Relaxed structures: P63mc MgTe(11-20) on R-3m Sr3P2O8(01-12)

2 cells of MgTe(11-20) on 3 of Sr3P2O8(01-12), with [0001] along [01-1-1]; the film is strained by +2.0% and −2.2% in the plane and −0.1% along its normal. The learned potential PET-MAD placed the film on the substrate, for up to three pairs of terminations. DFT then relaxed up to 6 Å on each side of the interface, with the rest of the substrate held and the rest of the film rigid, and the same atoms of each slab alone.

The interface (32 Mg, 120 O, 30 P, 45 Sr and 32 Te atoms), relaxed in r2SCAN+rVV10:
259
Lattice="0 7.2728 0 -16.0898 0 0 0 0 51.84" pbc="T T F"
O -13.408 3.683 6.555
O -8.045 3.683 6.555
O -2.681 3.683 6.555
Sr -10.728 3.048 7.042
Sr -5.365 3.048 7.042
Sr -0.002 3.048 7.042
O -13.4 6.2 7.163
O -8.037 6.2 7.163
O -2.674 6.2 7.163
P -13.406 4.766 7.646
P -8.043 4.766 7.646
P -2.68 4.766 7.646
O -14.713 1.553 8.489
O -12.103 1.552 8.49
O -9.35 1.553 8.489
O -6.74 1.552 8.49
O -3.987 1.553 8.489
O -1.377 1.552 8.49
O -14.681 4.544 8.559
O -12.133 4.541 8.562
O -9.318 4.544 8.559
O -6.769 4.541 8.562
O -3.955 4.544 8.559
O -1.406 4.541 8.562
Sr -16.088 6.704 8.664
Sr -10.725 6.704 8.664
Sr -5.361 6.704 8.664
P -13.409 1.377 9.297
P -8.045 1.377 9.297
P -2.682 1.377 9.297
O -13.408 7.269 9.979
O -8.045 7.269 9.979
O -2.681 7.269 9.979
Sr -10.725 2.969 10.337
Sr -5.362 2.969 10.337
Sr 0.001 2.969 10.337
O -13.41 2.47 10.414
O -8.047 2.47 10.414
O -2.683 2.47 10.414
Sr -13.407 5.032 10.948
Sr -8.044 5.032 10.948
Sr -2.681 5.032 10.948
O -10.727 5.542 10.877
O -5.364 5.542 10.877
O -0.001 5.542 10.877
O -10.726 0.746 11.304
O -5.363 0.746 11.304
O 0 0.746 11.304
P -10.726 6.643 11.969
P -5.363 6.643 11.969
P 0 6.643 11.969
O -14.832 3.477 12.657
O -11.984 3.477 12.657
O -9.469 3.477 12.657
O -6.621 3.477 12.657
O -4.105 3.477 12.657
O -1.258 3.477 12.657
Sr -13.408 1.34 12.754
Sr -8.045 1.34 12.754
Sr -2.682 1.34 12.754
O -14.832 6.476 12.851
O -11.984 6.476 12.851
O -9.469 6.476 12.851
O -6.621 6.476 12.851
O -4.105 6.476 12.851
O -1.258 6.476 12.851
P -10.726 3.31 13.538
P -5.363 3.31 13.538
P 0 3.31 13.538
O -10.726 1.927 14.189
O -5.363 1.927 14.189
O 0 1.927 14.189
Sr -13.408 4.933 14.485
Sr -8.045 4.933 14.485
Sr -2.682 4.933 14.485
O -10.726 4.404 14.628
O -5.363 4.404 14.628
O 0 4.404 14.628
O -13.408 0.253 15.082
O -8.045 0.253 15.082
O -2.682 0.253 15.082
Sr -10.726 6.997 15.225
Sr -5.363 6.997 15.225
Sr 0 6.997 15.225
O -13.408 2.731 15.521
O -8.045 2.731 15.521
O -2.682 2.731 15.521
P -13.408 1.348 16.172
P -8.045 1.348 16.172
P -2.682 1.348 16.172
O -14.666 5.454 16.859
O -12.15 5.454 16.859
O -9.303 5.454 16.859
O -6.787 5.454 16.859
O -3.939 5.454 16.859
O -1.424 5.454 16.859
Sr -10.726 3.318 16.956
Sr -5.363 3.318 16.956
Sr 0 3.318 16.956
O -14.666 1.181 17.053
O -12.15 1.181 17.053
O -9.303 1.181 17.053
O -6.787 1.181 17.053
O -3.939 1.181 17.053
O -1.424 1.181 17.053
P -13.408 5.287 17.74
P -8.045 5.287 17.74
P -2.682 5.287 17.74
O -13.408 3.904 18.391
O -8.045 3.904 18.391
O -2.682 3.904 18.391
Sr -10.726 6.911 18.688
Sr -5.363 6.911 18.688
Sr 0 6.911 18.688
O -13.408 6.382 18.831
O -8.045 6.382 18.831
O -2.682 6.382 18.831
O -10.726 2.231 19.285
O -5.363 2.231 19.285
O 0 2.231 19.285
Sr -13.408 1.702 19.427
Sr -8.045 1.702 19.427
Sr -2.682 1.702 19.427
O -10.726 4.709 19.724
O -5.363 4.709 19.724
O 0 4.709 19.724
P -10.726 3.325 20.375
P -5.363 3.325 20.375
P 0 3.325 20.375
O -14.832 0.159 21.062
O -11.984 0.159 21.062
O -9.469 0.159 21.062
O -6.621 0.159 21.062
O -4.105 0.159 21.062
O -1.258 0.159 21.062
Sr -13.408 5.295 21.159
Sr -8.045 5.295 21.159
Sr -2.682 5.295 21.159
O -14.832 3.158 21.256
O -11.984 3.158 21.256
O -9.469 3.158 21.256
O -6.621 3.158 21.256
O -4.105 3.158 21.256
O -1.258 3.158 21.256
P -10.725 0.014 21.945
P -5.363 7.261 21.937
P -0.001 7.258 21.941
O -16.074 5.874 22.59
O -10.737 5.919 22.64
O -5.387 5.876 22.575
Sr -13.435 1.583 22.928
Sr -2.696 1.632 22.906
O -16.071 1.079 23.043
O -10.717 1.122 23.043
O -5.383 1.076 23.034
Sr -7.995 1.594 22.954
O -2.637 4.194 23.443
O -13.379 4.134 23.496
O -8.136 4.221 23.525
Sr -10.722 3.699 23.612
Sr -5.373 3.708 23.593
Sr -0.025 3.664 23.606
O -2.639 6.674 23.836
O -13.4 6.619 23.955
O -8.218 6.691 24.097
P -2.674 5.305 24.528
P -13.447 5.225 24.612
P -8.089 5.266 24.692
O -3.969 2.221 25.133
O -6.785 2.241 25.191
Sr -10.669 7.12 25.206
Sr -5.262 0.007 25.323
O -1.452 2.036 25.319
O -3.989 5.155 25.308
Sr -0.045 7.2 25.285
O -14.717 2.116 25.394
O -14.759 5.026 25.381
O -6.739 5.139 25.407
O -1.411 5.129 25.395
O -12.217 1.855 25.471
O -12.161 5.029 25.464
O -9.35 4.996 25.562
O -9.209 1.872 25.764
P -2.792 1.911 26.132
P -13.538 1.654 26.272
P -7.782 1.963 26.333
O -3.025 0.5 26.627
O -13.802 0.216 26.748
Sr -5.146 3.762 26.918
O -7.233 0.657 26.99
Sr -0.251 3.672 26.984
O -2.789 3.01 27.201
Sr -11.201 3.568 27.154
O -7.662 3.072 27.411
O -13.402 2.435 27.602
Mg -13.966 0.71 28.782
Mg -7.245 0.333 28.907
Te -9.813 1.267 29.219
Te -14.022 5.164 29.221
Te -0.548 1.403 29.301
Mg -8.197 3.556 29.258
Te -6.113 5.274 29.549
Mg -15.904 3.706 30.605
Te -5.125 1.429 31.086
Mg -2.365 0.581 31.215
Te -10.067 4.961 31.246
Te -2.165 5.046 31.375
Te -13.103 1.447 31.5
Mg -12.709 4.213 31.464
Mg -10.521 0.433 31.707
Mg -4.783 4.115 31.65
Mg -6.256 0.596 33.553
Te -1.11 1.423 33.647
Te -14.399 5.013 33.639
Mg -14.527 0.554 33.693
Mg -8.998 4.179 33.699
Te -6.334 5.076 33.747
Te -8.949 1.391 33.773
Mg -1.013 4.217 33.776
Mg -10.424 0.544 35.98
Mg -2.379 0.544 35.98
Te -13.087 1.405 35.98
Te -5.042 1.405 35.98
Mg -13.085 4.18 35.98
Mg -5.04 4.18 35.98
Te -10.426 5.042 35.98
Te -2.381 5.042 35.98
Mg -14.446 0.544 38.256
Mg -6.401 0.544 38.256
Te -9.065 1.405 38.255
Te -1.02 1.405 38.255
Mg -9.062 4.18 38.255
Mg -1.017 4.18 38.255
Te -14.449 5.042 38.255
Te -6.404 5.042 38.255
Mg -10.424 0.544 40.531
Mg -2.379 0.544 40.531
Te -13.087 1.405 40.531
Te -5.042 1.405 40.531
Mg -13.085 4.18 40.531
Mg -5.04 4.18 40.531
Te -10.426 5.042 40.531
Te -2.381 5.042 40.531
Te -9.071 1.412 42.802
Te -1.026 1.412 42.802
Te -14.439 5.05 42.803
Te -6.394 5.05 42.803
Mg -14.42 0.58 42.88
Mg -6.375 0.58 42.88
Mg -9.09 4.215 42.879
Mg -1.045 4.215 42.879
Mg -10.874 0.225 44.537
Mg -2.829 0.225 44.537
Mg -12.633 3.864 44.531
Mg -4.588 3.864 44.531
Te -13.242 1.328 45.262
Te -5.198 1.328 45.262
Te -10.265 4.962 45.26
Te -2.22 4.962 45.26

The strained slab of P63mc MgTe(11-20) alone (32 Mg and 32 Te atoms), relaxed in r2SCAN+rVV10:
64
Lattice="0 7.2728 0 -16.0898 0 0 0 0 30.24" pbc="T T F"
Te -9.204 1.317 6.98
Te -1.156 1.32 6.978
Te -14.276 4.95 6.97
Te -6.234 4.952 6.975
Mg -14.888 0.208 7.718
Mg -6.844 0.208 7.719
Mg -8.594 3.847 7.726
Mg -0.547 3.849 7.725
Mg -10.398 0.563 9.348
Mg -2.353 0.565 9.348
Mg -13.087 4.198 9.344
Mg -5.043 4.199 9.345
Te -13.09 1.397 9.458
Te -5.045 1.398 9.458
Te -10.397 5.035 9.457
Te -2.351 5.038 9.455
Mg -14.442 0.543 11.745
Mg -6.397 0.545 11.744
Te -9.06 1.401 11.689
Te -1.015 1.403 11.69
Mg -9.048 4.181 11.747
Mg -1.003 4.181 11.747
Te -14.428 5.036 11.685
Te -6.383 5.037 11.685
Mg -10.414 0.569 13.988
Mg -2.369 0.569 13.988
Te -13.078 1.43 13.988
Te -5.033 1.43 13.988
Mg -13.076 4.205 13.988
Mg -5.031 4.205 13.988
Te -10.417 5.067 13.988
Te -2.372 5.067 13.988
Mg -14.437 0.569 16.264
Mg -6.392 0.569 16.264
Te -9.056 1.43 16.263
Te -1.011 1.43 16.263
Mg -9.053 4.205 16.263
Mg -1.008 4.205 16.263
Te -14.44 5.067 16.263
Te -6.395 5.067 16.263
Mg -10.414 0.569 18.539
Mg -2.369 0.569 18.539
Te -13.078 1.43 18.539
Te -5.033 1.43 18.539
Mg -13.076 4.205 18.539
Mg -5.031 4.205 18.539
Te -10.417 5.067 18.539
Te -2.372 5.067 18.539
Te -9.062 1.437 20.81
Te -1.017 1.437 20.81
Te -14.43 5.075 20.811
Te -6.385 5.075 20.811
Mg -14.411 0.605 20.888
Mg -6.366 0.605 20.888
Mg -9.081 4.24 20.886
Mg -1.036 4.24 20.886
Mg -10.865 0.25 22.545
Mg -2.82 0.25 22.545
Mg -12.624 3.889 22.539
Mg -4.579 3.889 22.539
Te -13.233 1.353 23.27
Te -5.189 1.353 23.27
Te -10.256 4.987 23.268
Te -2.211 4.987 23.268
